Relaxed structures: P6/mmm BaAg5(0001) on P63/mmc Zr(0001)

4 cells of BaAg5(0001) on 13 of Zr(0001), with [2-1-10] along [7-5-20]; the film is strained by +0.2% and +0.2% in the plane and +0.0% along its normal. The learned potential PET-MAD placed the film on the substrate, for up to three pairs of terminations. DFT then relaxed up to 6 Å on each side of the interface, with the rest of the substrate held and the rest of the film rigid, and the same atoms of each slab alone.

The strained slab of P6/mmm BaAg5(0001) alone (60 Ag and 12 Ba atoms), relaxed in r2SCAN+rVV10:
72
Lattice="-3.2363 11.2109 0 -8.0908 -8.4082 0 0 0 25.6" pbc="T T F"
Ag -6.871 -3.982 7.077
Ag -7.681 -1.179 7.069
Ag -2.826 0.222 7.077
Ag -5.658 0.923 7.077
Ag -8.489 1.624 7.077
Ag -3.635 3.025 7.069
Ag -9.299 4.426 7.069
Ag -1.612 5.128 7.077
Ag -4.444 5.828 7.077
Ag -7.276 6.529 7.077
Ag -5.253 8.63 7.069
Ag -3.231 10.733 7.077
Ba -4.848 -1.88 9.1
Ba -0.803 2.324 9.1
Ba -6.466 3.726 9.1
Ba -2.421 7.93 9.1
Ag -5.662 -5.169 9.31
Ag -8.08 -2.795 9.31
Ag -1.617 -0.965 9.31
Ag -7.28 0.436 9.31
Ag -4.035 1.409 9.31
Ag -9.698 2.81 9.31
Ag -3.235 4.64 9.31
Ag -5.653 7.014 9.31
Ag -6.87 -3.982 11.548
Ag -2.825 0.222 11.548
Ag -5.657 0.923 11.548
Ag -8.488 1.623 11.548
Ag -1.611 5.127 11.548
Ag -4.443 5.827 11.548
Ag -7.275 6.528 11.548
Ag -3.229 10.732 11.548
Ag -7.679 -1.18 11.557
Ag -3.634 3.024 11.557
Ag -9.297 4.426 11.557
Ag -5.252 8.63 11.557
Ag -5.655 -5.151 13.827
Ag -8.082 -2.816 13.827
Ba -4.846 -1.881 13.827
Ag -1.61 -0.947 13.827
Ag -7.273 0.454 13.827
Ag -4.037 1.389 13.827
Ba -0.801 2.323 13.827
Ag -9.701 2.79 13.827
Ba -6.464 3.724 13.827
Ag -3.228 4.658 13.827
Ag -5.655 6.994 13.827
Ba -2.419 7.928 13.827
Ag -6.865 -3.979 16.095
Ag -7.671 -1.182 16.095
Ag -2.82 0.226 16.095
Ag -5.652 0.928 16.098
Ag -8.484 1.627 16.095
Ag -3.626 3.022 16.095
Ag -9.289 4.424 16.095
Ag -1.606 5.132 16.098
Ag -4.438 5.831 16.095
Ag -7.27 6.533 16.098
Ag -5.244 8.628 16.095
Ag -3.225 10.737 16.098
Ag -5.66 -5.143 18.359
Ag -8.08 -2.81 18.373
Ag -1.615 -0.939 18.359
Ag -7.279 0.462 18.359
Ag -4.034 1.394 18.373
Ag -9.698 2.796 18.373
Ag -3.233 4.666 18.359
Ag -5.652 7 18.373
Ba -4.845 -1.875 18.53
Ba -0.799 2.329 18.53
Ba -6.463 3.731 18.53
Ba -2.418 7.935 18.53

The interface (60 Ag, 12 Ba and 65 Zr atoms), relaxed in r2SCAN+rVV10:
137
Lattice="-3.2363 11.2109 0 -8.0908 -8.4082 0 0 0 38.4" pbc="T T F"
Zr -8.102 -4.672 7.155
Zr -4.866 -4.672 7.155
Zr -9.72 -1.869 7.155
Zr -6.484 -1.869 7.155
Zr -3.248 -1.869 7.155
Zr -8.102 0.934 7.155
Zr -4.866 0.934 7.155
Zr -1.63 0.934 7.155
Zr -9.72 3.737 7.155
Zr -6.484 3.737 7.155
Zr -3.248 3.737 7.155
Zr -4.866 6.539 7.155
Zr -3.248 9.342 7.155
Zr -8.09 -6.542 9.581
Zr -6.472 -3.739 9.581
Zr -8.09 -0.936 9.581
Zr -4.854 -0.936 9.581
Zr -1.617 -0.936 9.581
Zr -9.708 1.866 9.581
Zr -6.472 1.866 9.581
Zr -3.236 1.866 9.581
Zr -8.09 4.669 9.581
Zr -4.854 4.669 9.581
Zr -1.617 4.669 9.581
Zr -6.472 7.472 9.581
Zr -3.236 7.472 9.581
Zr -8.091 -4.671 12.189
Zr -4.854 -4.671 12.189
Zr -9.709 -1.869 12.189
Zr -6.473 -1.869 12.189
Zr -3.236 -1.869 12.189
Zr -8.091 0.934 12.189
Zr -4.854 0.934 12.189
Zr -1.618 0.934 12.189
Zr -9.709 3.737 12.189
Zr -6.473 3.737 12.189
Zr -3.236 3.737 12.189
Zr -4.854 6.54 12.189
Zr -3.236 9.342 12.189
Zr -3.242 1.897 14.746
Zr -8.039 -6.505 14.779
Zr -6.491 -3.687 14.768
Zr -1.651 -0.957 14.752
Zr -8.149 -0.921 14.801
Zr -4.908 -0.884 14.771
Zr -9.77 1.874 14.784
Zr -6.526 1.895 14.797
Zr -8.09 4.683 14.815
Zr -4.866 4.663 14.819
Zr -1.615 4.658 14.783
Zr -3.272 7.428 14.761
Zr -6.508 7.486 14.819
Zr -1.547 0.923 17.098
Zr -4.815 1.058 17.225
Zr -3.325 9.237 17.227
Zr -8.074 -4.675 17.283
Zr -4.942 -4.633 17.256
Zr -9.741 -1.93 17.285
Zr -6.52 -1.761 17.261
Zr -3.358 -1.744 17.257
Zr -8.161 0.935 17.259
Zr -9.686 3.656 17.297
Zr -6.475 3.761 17.295
Zr -3.177 3.77 17.302
Zr -4.942 6.555 17.27
Ag -8.419 -0.8 19.709
Ag -5.545 -0.072 19.731
Ag -6.703 5.758 19.709
Ag -7.168 -6.277 19.757
Ag -2.64 -2.474 19.819
Ag -10.971 1.926 19.767
Ag -4.69 3.499 19.757
Ag -1.335 4.409 19.758
Ba -2.31 1.078 20.31
Ba -6.058 -3.221 20.378
Ba -7.801 2.555 20.378
Ba -3.51 6.751 20.419
Ag -4.139 -1.045 22.14
Ag -4.995 1.789 22.146
Ag -8.233 -5.176 22.185
Ag -8.929 -2.396 22.179
Ag -6.969 -0.309 22.206
Ag -9.762 0.483 22.157
Ag -10.642 3.289 22.211
Ag -2.947 3.893 22.173
Ag -5.743 4.619 22.201
Ag -8.587 5.312 22.178
Ag -6.503 7.38 22.217
Ag -4.506 9.554 22.174
Ag -2.925 -2.134 24.436
Ag -8.634 -0.753 24.44
Ag -5.315 0.19 24.433
Ag -4.55 3.419 24.442
Ag -1.332 4.415 24.445
Ag -2.926 9.998 24.443
Ag -6.967 -6.333 24.454
Ba -6.174 -3.063 24.548
Ba -2.101 1.128 24.546
Ba -7.783 2.51 24.534
Ag -6.992 5.788 24.453
Ba -3.764 6.721 24.556
Ag -8.192 -5.183 26.721
Ag -9.001 -2.38 26.721
Ag -4.147 -0.979 26.721
Ag -6.979 -0.278 26.721
Ag -9.81 0.422 26.721
Ag -4.956 1.824 26.721
Ag -10.62 3.225 26.721
Ag -2.933 3.926 26.721
Ag -5.765 4.626 26.721
Ag -8.597 5.327 26.721
Ag -6.574 7.429 26.721
Ag -4.551 9.531 26.721
Ag -6.979 -6.346 28.967
Ag -2.933 -2.142 28.967
Ag -8.597 -0.74 28.967
Ag -5.356 0.192 28.968
Ag -4.551 3.464 28.967
Ag -1.311 4.396 28.968
Ag -6.975 5.797 28.968
Ag -2.929 10.001 28.968
Ba -6.169 -3.081 29.117
Ba -2.124 1.123 29.117
Ba -7.788 2.525 29.117
Ba -3.742 6.729 29.117
Ag -8.197 -5.182 31.21
Ag -9.005 -2.377 31.208
Ag -4.152 -0.978 31.21
Ag -6.982 -0.275 31.209
Ag -9.816 0.423 31.21
Ag -4.96 1.828 31.208
Ag -10.624 3.229 31.208
Ag -2.937 3.929 31.209
Ag -5.77 4.627 31.21
Ag -8.601 5.331 31.209
Ag -6.578 7.433 31.208
Ag -4.555 9.535 31.209

The strained slab of P6/mmm BaAg5(0001) alone (60 Ag and 12 Ba atoms), relaxed in r2SCAN+rVV10:
72
Lattice="-3.2363 11.2109 0 -8.0908 -8.4082 0 0 0 25.6" pbc="T T F"
Ba -3.47 6.994 6.936
Ba -6.074 -3.424 6.992
Ba -2.483 1.196 6.961
Ba -7.791 2.542 7.289
Ag -7.338 -6.519 7.396
Ag -2.926 -2.175 7.397
Ag -8.281 -0.954 7.39
Ag -5.526 -0.144 7.387
Ag -4.515 3.847 7.389
Ag -1.328 4.38 7.396
Ag -6.573 5.868 7.393
Ag -3.158 10.309 7.396
Ag -9.807 0.425 9.516
Ag -4.964 1.825 9.478
Ag -8.595 5.321 9.518
Ag -9.039 -2.375 9.635
Ag -4.128 -0.961 9.639
Ag -8.166 -5.154 9.655
Ag -7.003 -0.21 9.734
Ag -10.534 3.204 9.73
Ag -2.924 3.893 9.653
Ag -5.824 4.571 9.726
Ag -6.62 7.441 9.655
Ag -4.544 9.494 9.651
Ba -6.184 -3.011 11.842
Ba -2.062 1.111 11.841
Ba -3.791 6.671 11.831
Ag -6.937 -6.306 11.902
Ag -2.931 -2.159 11.907
Ag -8.684 -0.754 11.897
Ag -5.295 0.271 11.888
Ba -7.794 2.519 11.914
Ag -4.541 3.354 11.889
Ag -1.304 4.41 11.906
Ag -7.051 5.827 11.9
Ag -2.921 9.934 11.9
Ag -8.192 -5.185 14.174
Ag -9.001 -2.382 14.174
Ag -4.147 -0.981 14.174
Ag -6.979 -0.28 14.174
Ag -9.81 0.421 14.174
Ag -4.956 1.822 14.174
Ag -10.619 3.224 14.174
Ag -2.933 3.924 14.174
Ag -5.765 4.625 14.174
Ag -8.597 5.326 14.174
Ag -6.574 7.428 14.174
Ag -4.551 9.53 14.174
Ag -6.978 -6.347 16.42
Ag -2.933 -2.143 16.42
Ag -8.597 -0.742 16.42
Ag -5.356 0.19 16.421
Ag -4.551 3.462 16.42
Ag -1.311 4.394 16.421
Ag -6.975 5.796 16.421
Ag -2.929 10 16.421
Ba -6.169 -3.083 16.57
Ba -2.124 1.122 16.57
Ba -7.787 2.523 16.57
Ba -3.742 6.727 16.57
Ag -8.197 -5.184 18.663
Ag -9.005 -2.378 18.661
Ag -4.152 -0.98 18.663
Ag -6.982 -0.276 18.662
Ag -9.815 0.422 18.663
Ag -4.96 1.826 18.661
Ag -10.624 3.227 18.661
Ag -2.937 3.928 18.662
Ag -5.77 4.626 18.663
Ag -8.6 5.329 18.662
Ag -6.578 7.431 18.661
Ag -4.555 9.533 18.662
